Relaxed structures from a DFT study of these cases:
- an In dangling bond (backed by two As and one O) with added F near the interface of HfO2 on In-terminated InAs(001)
- an In dangling bond (backed by two As and one O) near the interface of HfO2 on In-terminated InAs(001)

They can include metastable forms and reference structures, such as a clean host or a free molecule. Learned potentials proposed many of the starting structures, and made any amorphous part.

A periodic cell (As40FH2Hf42In48O95, charge +1), relaxed in r2SCAN:
228
Lattice="12.2171 0 0 0 12.2171 0 -0.5656 0.4822 28.2393" pbc="T T T"
O 0.854 0.728 0.045
In 12.02 2.758 0.232
In 5.894 3.237 0.174
In 8.612 6.88 0.399
In 9.3 11.915 0.436
In 2.87 0.136 0.68
In 2.749 6.531 0.756
As 10.673 7.955 1.586
As 1.202 4.628 1.704
As 7.357 4.888 1.682
As 4.527 8.04 1.847
As 7.355 10.805 1.767
As 10.37 1.623 1.86
As 4.569 1.668 1.926
As 1.327 10.704 2.005
In 2.885 3.236 3.246
In 11.89 6.214 3.204
In 9.041 9.299 3.214
In 8.862 3.328 3.264
In 5.887 6.329 3.335
In 12.006 0.125 3.36
In 5.958 0.076 3.453
In 2.942 9.318 3.509
As 1.349 1.709 4.808
As 7.446 1.73 4.848
As 4.338 4.788 4.831
As 10.403 4.781 4.846
As 1.284 7.695 4.775
As 7.497 7.822 4.774
As 10.442 10.841 4.867
As 4.467 10.815 5.032
In 12.006 3.24 6.322
In 12.046 9.288 6.322
In 2.845 0.182 6.393
In 8.966 0.206 6.396
In 5.858 3.216 6.357
In 2.772 6.246 6.401
In 8.879 6.349 6.484
In 6.087 9.202 6.559
As 10.545 1.688 7.884
As 4.309 1.752 7.917
As 1.257 4.748 7.941
As 7.391 4.694 7.887
As 4.285 7.79 7.884
As 10.57 7.787 7.895
As 1.338 10.82 7.872
F 7.423 7.822 8.001
As 7.468 10.949 7.968
In 5.844 0.209 9.425
In 8.991 3.22 9.373
In 5.989 6.398 9.371
In 8.869 9.162 9.397
In 11.993 12.286 9.423
In 2.83 3.286 9.505
In 12.018 6.32 9.531
In 2.838 9.307 9.475
As 1.261 1.673 10.898
As 7.438 1.728 10.85
As 10.582 10.642 10.93
As 10.393 4.809 10.966
As 4.335 4.91 10.954
As 4.416 10.812 10.963
As 1.319 7.847 11.08
As 7.399 7.777 11.127
In 8.928 12.22 12.203
In 5.962 3.356 12.323
In 11.914 3.195 12.4
In 2.815 12.357 12.39
In 2.803 6.324 12.658
In 8.917 6.27 12.666
In 5.944 9.37 12.662
In -0.06 9.395 12.775
As 4.49 1.688 13.658
As 10.207 1.679 13.72
As 1.24 4.587 14.02
As 7.728 10.792 13.987
As 7.33 4.688 14.155
As 10.585 7.659 14.189
As 4.275 7.962 14.195
As 1.494 11.072 14.245
In 5.992 12.371 15.127
In 11.796 0.443 15.331
In 3.094 3.169 15.253
In 8.521 2.711 15.513
In 11.524 5.536 15.527
In 5.594 6.114 15.511
In 9.45 9.368 15.827
In 3.223 9.736 15.962
O 11.071 10.8 16.049
O 10.068 4.132 16.128
O 3.911 4.92 16.066
O 5.136 10.828 16.225
O 6.686 1.709 16.445
O 2.734 1.707 16.618
O -0.14 2.016 16.782
H 8.139 9.336 16.945
O 9.433 1.69 17.188
O 1.564 9.261 17.315
O 10.863 8.372 17.555
O 11.783 5.374 17.691
O 5.612 6.35 17.656
O 8.426 6.55 17.655
Hf -0.255 10.138 17.748
Hf 10.707 3.229 17.835
O 4.13 9.061 17.816
Hf 1.456 1.703 18.029
Hf 3.861 5.306 18.078
Hf 5.68 10.375 18.181
Hf 5.838 1.832 18.281
O 4.691 3.375 18.3
O 0.783 11.951 18.281
Hf 10.23 6.723 18.504
O 7.529 11.406 18.531
O 4.906 12.3 18.492
O 2.273 3.928 18.552
O 10.115 10.898 18.617
O 2.286 6.55 18.698
Hf 9.079 0.5 18.809
Hf 7.073 6.815 19.006
O 6.899 8.892 19.019
Hf 2.578 8.683 19.091
O 0.107 3.094 19.204
O 9.745 4.606 19.152
O 7.556 2.041 19.269
Hf 0.762 5.169 19.447
O 10.027 2.134 19.646
O 2.593 1.298 19.683
O 0.459 9.622 19.68
Hf 8.633 9.967 19.73
O 2.893 10.605 19.749
O 9.021 7.785 19.863
O 11.754 6.878 19.967
O 4.357 5.127 20.053
O 7.228 5.08 20.078
Hf 3.465 3.233 20.236
O 4.333 7.919 20.183
O 5.328 10.468 20.24
Hf 8.466 3.512 20.327
O 5.045 1.913 20.42
Hf 1.22 11.508 20.412
Hf 4.233 12.14 20.457
O 11.724 12.531 20.566
O 8.991 11.857 20.751
O 2.136 4.922 20.994
Hf 11.537 2.382 21.106
O 1.837 7.867 21.118
O 10.221 9.542 21.241
Hf -0.061 8.423 21.274
O -0.294 4.55 21.384
Hf 3.46 6.52 21.421
O 6.876 7.31 21.469
Hf 5.613 8.914 21.49
O 7.671 9.772 21.695
O 1.232 2.534 21.822
O 2.645 12.175 21.831
O 5.803 12.362 21.892
O 9.725 3.239 21.993
O 6.974 3.296 22.029
O 8.877 5.857 22.04
Hf 8.874 7.961 22.014
Hf 10.568 11.518 22.086
O 0.402 10.464 22.168
O 3.728 2.931 22.278
Hf 6.899 5.314 22.331
O 4.995 5.62 22.519
Hf 5.508 1.978 22.589
O 10.854 7.448 22.648
O 11.196 1.17 22.711
Hf 10.563 5.107 22.806
O 4.224 8.072 22.772
Hf 1.417 4.476 22.889
Hf 7.154 11.42 23.142
Hf 2.318 1.463 23.22
O 5.585 10.12 23.222
O 2.733 5.887 23.327
O 9.036 12.271 23.414
O 0.088 5.652 23.832
Hf 9.838 1.959 23.972
O 8.604 8.065 23.974
O 10.841 10.631 24.042
O 4.082 1.068 24.094
O 6.694 1.07 24.077
O 11.109 3.521 24.122
O 1.89 3.168 24.325
O 6.855 5.358 24.347
O 1.022 0.434 24.355
Hf 4.533 6.151 24.438
Hf 0.728 10.598 24.368
Hf 4.267 9.267 24.546
O 9.831 5.744 24.677
O 0.387 8.592 24.688
O 2.746 10.59 24.712
Hf 10.594 7.836 24.805
O 8.388 3.039 24.874
O 7.76 10.544 24.947
O 5.764 7.828 25.058
O 3.199 7.661 25.259
O 10.632 0.963 25.525
O 4.141 4.554 25.45
Hf 9.609 11.214 25.647
Hf 11.589 4.818 25.713
Hf 7.478 8.598 25.712
Hf 7.005 1.834 25.931
Hf 8.257 4.886 25.874
O 9.714 9.146 26.041
O 5.064 10.456 26.035
Hf 3.925 12.262 25.985
Hf 1.358 7.377 26.089
O 1.377 5.345 26.183
Hf 0.33 1.004 26.29
Hf 2.533 3.671 26.294
O 11.532 6.828 26.25
O 0.215 11.112 26.317
O 2.424 1.435 26.523
O 8.214 0.498 26.634
O 0.272 3.128 26.569
O 8.102 6.771 26.602
O 5.276 1.292 26.688
O 6.914 3.651 26.955
O 10.035 4.341 26.963
H 2.904 6.71 27.414
O 1.021 8.457 27.733
O 6.931 8.913 27.657
O 10.082 11.19 27.667
O 3.515 11.487 27.843
O 3.355 4.034 28.014
In -0.409 10.014 28.156
In 5.183 10.111 28.195

A periodic cell (As40FH2Hf42In48O95, net moment 1 μB), relaxed in r2SCAN:
228
Lattice="12.2171 0 0 0 12.2171 0 -0.5656 0.4822 28.2393" pbc="T T T"
O 0.88 0.73 0.039
In 12.04 2.748 0.233
In 5.894 3.25 0.188
In 8.625 6.879 0.395
In 9.296 11.865 0.425
In 2.871 0.112 0.71
In 2.796 6.496 0.733
As 10.682 7.957 1.579
As 1.239 4.608 1.676
As 7.37 4.891 1.68
As 10.376 1.572 1.811
As 4.576 8.007 1.819
As 7.366 10.768 1.778
As 4.586 1.659 1.913
As 1.321 10.68 2.009
In 11.929 6.206 3.14
In 2.916 3.227 3.225
In 8.833 3.229 3.182
In 9.046 9.269 3.226
In 12.009 0.117 3.349
In 5.989 0.092 3.427
In 5.928 6.335 3.357
In 2.959 9.275 3.439
As 10.49 4.617 4.684
As 1.357 7.634 4.733
As 1.381 1.686 4.778
As 4.37 4.771 4.817
As 7.466 1.707 4.876
As 7.527 7.815 4.857
As 10.448 10.825 4.867
As 4.449 10.824 4.958
In 8.955 6.074 6.204
In -0.05 9.314 6.185
In 5.889 3.237 6.349
In 12.055 3.188 6.296
In 2.859 0.17 6.362
In 8.98 0.171 6.416
In 2.84 6.23 6.389
In 5.98 9.288 6.446
As 10.833 7.433 7.547
As 10.536 1.703 7.873
As 4.292 1.782 7.885
As 1.246 4.778 7.918
As 7.41 4.772 7.888
As 4.369 7.782 7.894
As 1.36 10.799 7.858
As 7.364 10.954 7.968
F 9.451 8.536 8.18
In 8.987 3.249 9.345
In 5.774 0.259 9.418
In 5.86 6.282 9.443
In 12.014 12.314 9.354
In 2.787 3.271 9.466
In 2.881 9.31 9.453
In -0.158 6.281 9.627
In 8.6 9.641 9.879
As 7.441 1.737 10.82
As 1.248 1.668 10.9
As 4.291 4.834 11.002
As 10.371 4.806 10.991
As 10.669 10.732 11.006
As 4.4 10.832 10.981
As 7.31 7.745 11.125
As 1.346 7.879 11.091
In 8.954 12.311 12.22
In 5.987 3.337 12.33
In 11.916 3.203 12.397
In 2.804 12.373 12.394
In 2.788 6.329 12.669
In 8.912 6.294 12.672
In 5.881 9.362 12.679
In -0.025 9.37 12.842
As 4.496 1.688 13.67
As 10.211 1.724 13.768
As 7.721 10.807 13.939
As 1.23 4.592 14.034
As 7.324 4.702 14.163
As 10.571 7.669 14.218
As 4.241 7.964 14.231
As 1.508 11.097 14.28
In 6.002 12.371 15.125
In 3.086 3.167 15.245
In 11.804 0.45 15.336
In 8.496 2.726 15.534
In 11.503 5.528 15.536
In 5.583 6.116 15.512
In 9.391 9.453 15.747
In 3.222 9.765 15.973
O 3.902 4.917 16.075
O 11.05 10.813 16.055
O 10.039 4.14 16.163
O 5.173 10.822 16.233
O 6.677 1.706 16.462
O 2.73 1.71 16.622
O -0.145 2.031 16.791
H 8.176 9.346 16.966
O 9.428 1.681 17.203
O 1.555 9.261 17.324
O 10.877 8.367 17.582
O 11.777 5.367 17.707
O 5.602 6.348 17.667
O 8.42 6.543 17.663
Hf -0.275 10.123 17.744
Hf 10.697 3.225 17.848
O 4.123 9.074 17.825
Hf 1.451 1.705 18.03
Hf 3.855 5.301 18.081
Hf 5.684 10.374 18.184
Hf 5.83 1.828 18.292
O 4.684 3.371 18.309
O 0.778 11.954 18.286
Hf 10.228 6.724 18.505
O 7.528 11.404 18.546
O 4.899 12.295 18.498
O 2.265 3.924 18.559
O 10.115 10.903 18.635
O 2.283 6.548 18.705
Hf 9.076 0.5 18.822
Hf 7.067 6.809 19.009
O 6.898 8.887 19.024
Hf 2.569 8.683 19.089
O 0.101 3.091 19.218
O 9.74 4.603 19.171
O 7.549 2.039 19.281
Hf 0.754 5.167 19.451
O 2.586 1.293 19.686
O 10.02 2.131 19.662
O 0.452 9.627 19.682
Hf 8.634 9.962 19.732
O 2.889 10.6 19.76
O 9.02 7.784 19.867
O 11.751 6.875 19.977
O 4.35 5.121 20.059
O 7.218 5.074 20.083
Hf 3.456 3.231 20.242
O 4.333 7.914 20.181
O 5.326 10.466 20.247
Hf 8.461 3.511 20.338
O 5.036 1.908 20.428
Hf 1.215 11.515 20.401
Hf 4.228 12.134 20.462
O 11.714 12.53 20.572
O 8.981 11.852 20.772
O 2.13 4.923 20.998
Hf 11.533 2.382 21.113
O 1.836 7.871 21.119
O 10.219 9.541 21.247
Hf -0.063 8.425 21.272
O -0.298 4.547 21.392
Hf 3.455 6.52 21.418
O 6.875 7.304 21.47
Hf 5.611 8.909 21.487
O 7.67 9.763 21.695
O 1.233 2.534 21.821
O 2.64 12.178 21.832
O 5.806 12.361 21.89
O 9.722 3.236 22.005
O 6.968 3.295 22.037
O 8.874 5.849 22.038
Hf 8.873 7.955 22.011
Hf 10.571 11.516 22.09
O 0.401 10.465 22.168
O 3.726 2.936 22.283
Hf 6.895 5.313 22.335
O 4.991 5.623 22.518
Hf 5.503 1.974 22.593
O 10.852 7.444 22.646
O 11.197 1.168 22.718
Hf 10.558 5.104 22.81
O 4.223 8.073 22.77
Hf 1.412 4.478 22.891
Hf 7.161 11.417 23.129
Hf 2.318 1.465 23.22
O 5.588 10.121 23.218
O 2.727 5.891 23.326
O 9.042 12.265 23.432
O 0.083 5.655 23.835
Hf 9.845 1.955 23.984
O 8.602 8.053 23.971
O 10.848 10.626 24.044
O 4.085 1.066 24.088
O 6.698 1.067 24.074
O 11.113 3.52 24.125
O 1.023 0.43 24.349
O 1.885 3.169 24.321
O 6.855 5.353 24.348
Hf 4.527 6.15 24.434
Hf 0.736 10.595 24.363
Hf 4.273 9.267 24.543
O 9.829 5.74 24.678
O 0.388 8.589 24.683
O 2.754 10.591 24.705
Hf 10.595 7.829 24.8
O 8.39 3.033 24.878
O 7.758 10.534 24.934
O 5.762 7.823 25.057
O 3.196 7.665 25.248
O 4.14 4.543 25.429
O 10.641 0.957 25.532
Hf 9.607 11.207 25.634
Hf 11.588 4.817 25.716
Hf 7.48 8.592 25.707
Hf 7.006 1.825 25.931
Hf 8.256 4.878 25.88
O 9.707 9.137 26.029
O 5.066 10.45 26.035
Hf 3.921 12.257 25.984
Hf 1.358 7.375 26.084
O 1.377 5.344 26.18
Hf 0.343 1 26.291
Hf 2.536 3.669 26.291
O 11.531 6.829 26.251
O 0.243 11.107 26.316
O 2.432 1.444 26.501
O 8.213 0.481 26.626
O 0.273 3.125 26.561
O 8.1 6.763 26.6
O 5.281 1.274 26.682
O 6.911 3.642 26.956
O 10.033 4.341 26.963
H 2.926 6.714 27.376
O 6.948 8.916 27.649
O 10.097 11.172 27.646
O 1.038 8.445 27.733
O 3.511 11.483 27.84
O 3.365 4.069 27.995
In -0.388 10.01 28.15
In 5.192 10.107 28.19

A periodic cell (As40FH2Hf42In48O95, charge -1), relaxed in r2SCAN:
228
Lattice="12.2171 0 0 0 12.2171 0 -0.5656 0.4822 28.2393" pbc="T T T"
O 0.894 0.734 0.04
In 5.9 3.25 0.229
In 12.059 2.758 0.26
In 8.615 6.885 0.409
In 9.293 11.918 0.447
In 2.858 0.093 0.763
In 2.75 6.534 0.767
As 10.674 7.956 1.596
As 1.213 4.633 1.721
As 7.38 4.893 1.7
As 7.358 10.801 1.774
As 10.377 1.625 1.852
As 4.564 1.665 1.941
As 4.531 8.034 1.855
As 1.302 10.672 2.046
In 11.888 6.214 3.222
In 9.034 9.292 3.23
In 2.899 3.241 3.268
In 8.881 3.322 3.288
In 12.003 0.131 3.378
In 5.904 6.335 3.355
In 5.957 0.08 3.459
In 2.933 9.294 3.533
As 1.359 1.707 4.816
As 4.353 4.787 4.849
As 1.284 7.675 4.806
As 7.504 7.823 4.802
As 7.458 1.721 4.858
As 10.414 4.774 4.867
As 10.446 10.836 4.876
As 4.474 10.804 5.033
In 12.021 3.233 6.323
In 12.049 9.286 6.329
In 2.86 0.171 6.378
In 8.976 0.201 6.403
In 5.872 3.209 6.357
In 2.778 6.233 6.414
In 8.886 6.344 6.484
In 6.068 9.22 6.547
As 4.321 1.737 7.92
As 10.56 1.679 7.893
As 7.405 4.682 7.898
As 4.301 7.778 7.897
As 10.579 7.782 7.907
As 1.353 10.816 7.874
As 1.271 4.729 7.961
F 7.435 7.814 8.009
As 7.478 10.938 7.976
In 5.856 0.202 9.41
In 9.002 3.211 9.36
In 5.997 6.388 9.352
In 8.872 9.153 9.377
In 12.008 12.276 9.408
In 2.841 3.267 9.494
In -0.186 6.312 9.514
In 2.852 9.301 9.457
As 1.268 1.661 10.905
As 7.453 1.717 10.852
As 10.593 10.634 10.929
As 10.405 4.802 10.968
As 4.353 4.889 10.958
As 4.425 10.806 10.966
As 1.337 7.838 11.08
As 7.408 7.765 11.129
In 8.965 12.23 12.168
In 5.972 3.343 12.307
In 11.92 3.192 12.381
In 2.827 12.351 12.37
In 2.816 6.31 12.63
In 8.933 6.269 12.65
In 5.943 9.346 12.635
In -0.049 9.381 12.747
As 4.491 1.687 13.66
As 10.216 1.677 13.727
As 1.235 4.592 14.019
As 7.716 10.82 13.952
As 7.333 4.685 14.152
As 10.581 7.673 14.197
As 4.275 7.953 14.196
As 1.509 11.066 14.239
In 5.989 12.374 15.118
In 3.08 3.167 15.231
In 11.821 0.433 15.304
In 8.524 2.721 15.494
In 11.523 5.552 15.518
In 5.592 6.104 15.495
In 9.381 9.463 15.702
In 3.223 9.733 15.943
O 11.056 10.807 16.045
O 10.075 4.138 16.13
O 3.91 4.91 16.068
O 5.147 10.825 16.227
O 6.68 1.705 16.453
O 2.728 1.715 16.618
O -0.149 2.006 16.787
H 8.22 9.327 16.973
O 9.416 1.703 17.192
O 1.561 9.265 17.313
O 10.899 8.361 17.593
O 11.782 5.377 17.696
O 5.609 6.347 17.656
O 8.424 6.543 17.66
Hf -0.277 10.12 17.732
Hf 10.704 3.229 17.826
O 4.123 9.066 17.815
Hf 1.449 1.699 18.025
Hf 3.858 5.304 18.07
Hf 5.673 10.377 18.177
Hf 5.834 1.829 18.277
O 4.69 3.375 18.307
O 0.785 11.951 18.29
Hf 10.232 6.728 18.503
O 7.524 11.407 18.529
O 4.898 12.3 18.495
O 2.27 3.93 18.551
O 10.115 10.908 18.621
O 2.285 6.553 18.697
Hf 9.074 0.505 18.804
Hf 7.069 6.815 19.001
O 6.896 8.893 19.01
Hf 2.569 8.688 19.08
O 0.103 3.095 19.206
O 9.742 4.599 19.155
O 7.547 2.039 19.275
Hf 0.756 5.168 19.442
O 10.023 2.129 19.65
O 2.592 1.302 19.681
O 0.456 9.625 19.676
Hf 8.633 9.968 19.72
O 2.892 10.603 19.754
O 9.017 7.79 19.863
O 4.352 5.13 20.05
O 11.749 6.871 19.98
O 7.225 5.081 20.078
Hf 3.461 3.235 20.233
O 4.332 7.924 20.182
O 5.327 10.47 20.243
Hf 8.461 3.513 20.325
O 5.038 1.911 20.427
Hf 1.213 11.509 20.4
Hf 4.228 12.141 20.46
O 11.72 12.533 20.573
O 8.987 11.858 20.75
O 2.131 4.924 20.989
Hf 11.53 2.387 21.106
O 1.833 7.873 21.115
O 10.216 9.547 21.238
Hf -0.065 8.428 21.27
O -0.3 4.549 21.387
Hf 3.454 6.524 21.411
O 6.873 7.315 21.47
Hf 5.608 8.917 21.491
O 7.667 9.777 21.693
O 1.227 2.534 21.819
O 2.637 12.181 21.827
O 5.8 12.362 21.895
O 9.717 3.247 21.992
O 6.965 3.3 22.031
O 8.873 5.864 22.038
Hf 8.869 7.969 22.012
Hf 10.563 11.523 22.084
O 0.393 10.463 22.167
O 3.722 2.94 22.277
Hf 6.897 5.317 22.334
O 4.992 5.627 22.508
Hf 5.498 1.979 22.591
O 10.85 7.456 22.649
O 11.183 1.178 22.71
Hf 10.555 5.11 22.808
O 4.219 8.075 22.772
Hf 1.411 4.481 22.883
Hf 7.15 11.424 23.147
Hf 2.311 1.467 23.222
O 5.581 10.122 23.227
O 2.725 5.896 23.314
O 9.03 12.274 23.413
O 0.08 5.653 23.83
Hf 9.834 1.959 23.984
O 8.598 8.072 23.972
O 10.833 10.634 24.043
O 4.081 1.068 24.082
O 6.692 1.076 24.077
O 11.097 3.525 24.124
O 1.009 0.432 24.343
O 1.874 3.174 24.315
O 6.848 5.364 24.344
Hf 4.527 6.157 24.425
Hf 0.718 10.6 24.372
Hf 4.262 9.27 24.552
O 9.824 5.751 24.673
O 0.38 8.593 24.69
O 2.739 10.592 24.708
Hf 10.587 7.839 24.805
O 8.38 3.045 24.871
O 7.754 10.55 24.952
O 5.758 7.83 25.058
O 3.19 7.663 25.255
O 4.133 4.544 25.405
O 10.637 0.965 25.527
Hf 11.58 4.82 25.716
Hf 7.471 8.6 25.72
Hf 9.607 11.22 25.656
Hf 6.999 1.84 25.936
Hf 8.254 4.885 25.888
O 9.705 9.148 26.04
O 5.048 10.449 26.047
Hf 3.909 12.264 25.993
Hf 1.351 7.379 26.098
O 1.371 5.347 26.179
Hf 0.344 1.01 26.296
Hf 2.538 3.675 26.288
O 11.525 6.831 26.25
O 0.213 11.115 26.318
O 2.425 1.458 26.469
O 8.217 0.509 26.631
O 0.261 3.132 26.569
O 8.098 6.774 26.601
O 5.278 1.271 26.682
O 6.905 3.652 26.958
O 10.021 4.352 26.956
H 2.885 6.718 27.41
O 1.016 8.463 27.733
O 6.927 8.913 27.655
O 10.079 11.196 27.666
O 3.49 11.5 27.844
O 3.385 4.067 27.977
In -0.415 10.017 28.179
In 5.176 10.114 28.216

A periodic cell (As40FH2Hf42In48O95, net moment 1 μB), relaxed in r2SCAN:
228
Lattice="12.2171 0 0 0 12.2171 0 -0.5656 0.4822 28.2393" pbc="T T T"
O 0.87 0.731 0.042
In 12.037 2.758 0.245
In 5.897 3.243 0.203
In 8.614 6.883 0.403
In 9.296 11.916 0.442
In 2.862 0.116 0.719
In 2.749 6.535 0.762
As 10.673 7.956 1.592
As 1.208 4.63 1.711
As 7.369 4.891 1.691
As 7.356 10.802 1.77
As 10.372 1.623 1.856
As 4.566 1.666 1.933
As 4.529 8.038 1.853
As 1.316 10.69 2.027
In 11.89 6.214 3.211
In 9.037 9.296 3.222
In 2.892 3.239 3.256
In 8.871 3.325 3.275
In 5.896 6.332 3.345
In 12.004 0.129 3.368
In 5.957 0.078 3.455
In 2.936 9.306 3.522
As 1.355 1.709 4.811
As 4.346 4.788 4.84
As 1.283 7.685 4.791
As 7.501 7.822 4.789
As 7.451 1.726 4.853
As 10.41 4.777 4.854
As 10.443 10.839 4.871
As 4.471 10.809 5.033
In 12.014 3.237 6.324
In 12.047 9.288 6.325
In 2.853 0.177 6.385
In 8.971 0.205 6.399
In 5.865 3.213 6.357
In 2.775 6.24 6.407
In 8.886 6.344 6.482
In 6.079 9.212 6.556
As 4.316 1.744 7.919
As 10.553 1.684 7.889
As 7.4 4.689 7.892
As 4.294 7.784 7.891
As 10.575 7.783 7.901
As 1.347 10.818 7.873
As 1.266 4.738 7.951
F 7.429 7.819 8.008
As 7.476 10.944 7.973
In 5.852 0.206 9.419
In 8.997 3.216 9.368
In 5.995 6.395 9.363
In 8.871 9.157 9.389
In 12.001 12.282 9.418
In 2.837 3.276 9.501
In -0.192 6.316 9.524
In 2.847 9.305 9.467
As 1.267 1.666 10.902
As 7.448 1.722 10.853
As 10.589 10.638 10.93
As 10.401 4.805 10.968
As 4.347 4.9 10.955
As 4.425 10.807 10.966
As 1.33 7.842 11.08
As 7.405 7.771 11.13
In 8.949 12.224 12.188
In 5.968 3.349 12.316
In 11.918 3.193 12.391
In 2.824 12.354 12.38
In 2.812 6.316 12.643
In 8.927 6.27 12.66
In 5.948 9.358 12.653
In -0.053 9.388 12.761
As 4.494 1.686 13.66
As 10.212 1.679 13.725
As 1.24 4.589 14.019
As 7.728 10.804 13.974
As 7.332 4.687 14.154
As 10.586 7.666 14.194
As 4.276 7.957 14.196
As 1.503 11.069 14.241
In 5.994 12.371 15.123
In 3.088 3.167 15.241
In 11.812 0.439 15.316
In 8.522 2.717 15.503
In 11.526 5.544 15.522
In 5.593 6.109 15.503
In 9.416 9.42 15.761
In 3.223 9.735 15.952
O 11.065 10.806 16.046
O 10.073 4.136 16.128
O 3.911 4.915 16.067
O 5.142 10.826 16.226
O 6.683 1.707 16.449
O 2.73 1.71 16.618
O -0.145 2.011 16.784
H 8.187 9.324 16.969
O 9.424 1.697 17.189
O 1.562 9.263 17.313
O 10.879 8.367 17.571
O 11.783 5.376 17.693
O 5.61 6.349 17.655
O 8.424 6.544 17.658
Hf -0.267 10.128 17.739
Hf 10.705 3.229 17.83
O 4.125 9.063 17.815
Hf 1.452 1.7 18.027
Hf 3.859 5.305 18.073
Hf 5.675 10.376 18.18
Hf 5.835 1.83 18.279
O 4.69 3.375 18.303
O 0.783 11.95 18.286
Hf 10.231 6.727 18.502
O 7.525 11.406 18.529
O 4.902 12.3 18.493
O 2.271 3.929 18.551
O 10.115 10.904 18.618
O 2.285 6.552 18.697
Hf 9.076 0.502 18.806
Hf 7.071 6.814 19.003
O 6.896 8.892 19.016
Hf 2.573 8.685 19.085
O 0.105 3.094 19.205
O 9.744 4.602 19.153
O 7.551 2.04 19.272
Hf 0.759 5.169 19.444
O 10.025 2.131 19.648
O 2.593 1.301 19.682
O 0.457 9.623 19.677
Hf 8.633 9.967 19.724
O 2.892 10.604 19.751
O 9.018 7.787 19.862
O 11.751 6.875 19.973
O 4.354 5.129 20.05
O 7.226 5.08 20.078
Hf 3.463 3.234 20.234
O 4.332 7.922 20.182
O 5.327 10.47 20.241
Hf 8.464 3.512 20.325
O 5.042 1.912 20.423
Hf 1.215 11.508 20.405
Hf 4.229 12.141 20.458
O 11.722 12.532 20.569
O 8.989 11.857 20.749
O 2.133 4.923 20.991
Hf 11.533 2.384 21.106
O 1.834 7.87 21.116
O 10.218 9.544 21.238
Hf -0.064 8.425 21.272
O -0.297 4.55 21.386
Hf 3.456 6.522 21.416
O 6.874 7.312 21.47
Hf 5.61 8.916 21.49
O 7.669 9.774 21.693
O 1.228 2.534 21.82
O 2.64 12.178 21.828
O 5.8 12.362 21.894
O 9.721 3.243 21.992
O 6.969 3.298 22.03
O 8.875 5.861 22.039
Hf 8.871 7.965 22.012
Hf 10.565 11.52 22.085
O 0.396 10.463 22.167
O 3.724 2.935 22.277
Hf 6.898 5.316 22.332
O 4.993 5.623 22.513
Hf 5.502 1.978 22.59
O 10.851 7.452 22.648
O 11.189 1.174 22.71
Hf 10.559 5.108 22.807
O 4.221 8.073 22.771
Hf 1.413 4.478 22.885
Hf 7.151 11.422 23.145
Hf 2.314 1.465 23.22
O 5.583 10.121 23.224
O 2.728 5.892 23.32
O 9.032 12.273 23.412
O 0.083 5.653 23.831
Hf 9.835 1.959 23.977
O 8.6 8.068 23.973
O 10.836 10.633 24.042
O 4.08 1.068 24.089
O 6.692 1.073 24.078
O 11.102 3.523 24.123
O 1.016 0.433 24.349
O 1.881 3.171 24.32
O 6.852 5.361 24.345
Hf 4.528 6.154 24.431
Hf 0.721 10.599 24.37
Hf 4.264 9.268 24.549
O 9.827 5.747 24.675
O 0.382 8.593 24.689
O 2.742 10.59 24.709
Hf 10.59 7.837 24.805
O 8.383 3.041 24.873
O 7.756 10.547 24.95
O 5.76 7.828 25.058
O 3.193 7.662 25.256
O 4.136 4.549 25.426
O 10.633 0.964 25.526
Hf 11.584 4.819 25.714
Hf 7.473 8.599 25.715
Hf 9.608 11.217 25.652
Hf 7.001 1.837 25.934
Hf 8.254 4.886 25.88
O 9.708 9.147 26.04
O 5.055 10.452 26.041
Hf 3.917 12.262 25.989
Hf 1.353 7.378 26.095
O 1.374 5.347 26.18
Hf 0.336 1.008 26.292
Hf 2.535 3.674 26.291
O 11.528 6.829 26.25
O 0.213 11.114 26.317
O 2.423 1.446 26.499
O 8.215 0.503 26.634
O 0.266 3.131 26.568
O 8.099 6.772 26.601
O 5.276 1.281 26.685
O 6.909 3.651 26.957
O 10.028 4.347 26.959
H 2.893 6.716 27.412
O 1.017 8.461 27.734
O 6.928 8.912 27.655
O 10.08 11.193 27.667
O 3.503 11.492 27.844
O 3.37 4.053 27.995
In -0.412 10.018 28.169
In 5.179 10.112 28.205
